Relaxed structures: Fm-3m CeO2(111) on C2/c Bi2Ti4O11(201)

5 cells of CeO2(111) on 1 of Bi2Ti4O11(201), with [10-1] along [010]; the film is strained by +2.3% and −0.9% in the plane and −0.5% along its normal. The learned potential PET-MAD placed the film on the substrate, for up to three pairs of terminations. DFT then relaxed up to 6 Å on each side of the interface, with the rest of the substrate held and the rest of the film rigid, and the same atoms of each slab alone.

The strained slab of Fm-3m CeO2(111) alone (30 Ce and 60 O atoms), relaxed in r2SCAN+rVV10:
90
Lattice="3.8013 0 0 -1.9007 16.9789 0 0 0 30.24" pbc="T T F"
O 2.637 3.066 6.62
O 0.736 6.462 6.62
O 2.637 9.858 6.62
O 0.736 13.254 6.62
O -1.164 16.649 6.62
Ce 2.637 0.749 7.37
Ce 0.737 4.145 7.371
Ce 2.637 7.54 7.37
Ce 0.737 10.936 7.371
Ce -1.164 14.332 7.37
O 0.736 1.895 8.149
O 2.637 5.291 8.149
O 0.736 8.686 8.149
O -1.164 12.082 8.149
O 0.736 15.478 8.149
O 2.637 0.733 9.661
O 0.736 4.128 9.661
O 2.637 7.524 9.661
O 0.736 10.92 9.661
O -1.164 14.316 9.661
Ce 0.736 1.862 10.454
Ce 2.637 5.258 10.454
Ce 0.736 8.654 10.454
Ce -1.165 12.049 10.454
Ce 0.736 15.445 10.454
O 2.637 2.99 11.229
O 0.736 6.385 11.229
O 2.637 9.781 11.229
O 0.736 13.177 11.229
O -1.165 16.573 11.229
O 0.736 1.832 12.786
O 2.637 5.228 12.786
O 0.736 8.624 12.786
O -1.165 12.019 12.786
O 0.736 15.415 12.786
Ce 2.636 2.966 13.563
Ce 0.735 6.362 13.563
Ce 2.636 9.758 13.563
Ce 0.735 13.153 13.563
Ce -1.165 16.549 13.563
O 2.636 0.705 14.339
O 0.736 4.1 14.339
O 2.636 7.496 14.339
O 0.736 10.892 14.339
O -1.165 14.288 14.339
O 2.637 2.964 15.9
O 0.736 6.36 15.9
O 2.637 9.756 15.9
O 0.736 13.151 15.9
O -1.165 16.547 15.9
Ce 2.636 0.702 16.677
Ce 0.735 4.098 16.677
Ce 2.636 7.494 16.677
Ce 0.735 10.889 16.677
Ce -1.165 14.285 16.677
O 0.736 1.837 17.453
O 2.636 5.232 17.453
O 0.736 8.628 17.453
O -1.165 12.024 17.453
O 0.735 15.42 17.453
O 2.637 0.677 19.009
O 0.737 4.073 19.009
O 2.637 7.469 19.009
O 0.737 10.865 19.009
O -1.164 14.261 19.009
Ce 0.737 1.806 19.776
Ce 2.638 5.202 19.776
Ce 0.737 8.598 19.776
Ce -1.164 11.994 19.776
Ce 0.737 15.389 19.776
O 2.637 2.933 20.562
O 0.737 6.328 20.562
O 2.637 9.724 20.562
O 0.737 13.12 20.562
O -1.164 16.516 20.562
O 0.737 1.766 22.067
O 2.638 5.162 22.067
O 0.737 8.557 22.067
O -1.164 11.953 22.067
O 0.737 15.349 22.067
Ce 2.638 2.918 22.862
Ce 0.737 6.314 22.862
Ce 2.638 9.709 22.862
Ce 0.737 13.105 22.862
Ce -1.164 16.501 22.862
O 2.635 0.594 23.599
O 0.735 3.99 23.599
O 2.635 7.386 23.599
O 0.735 10.781 23.599
O -1.166 14.177 23.599
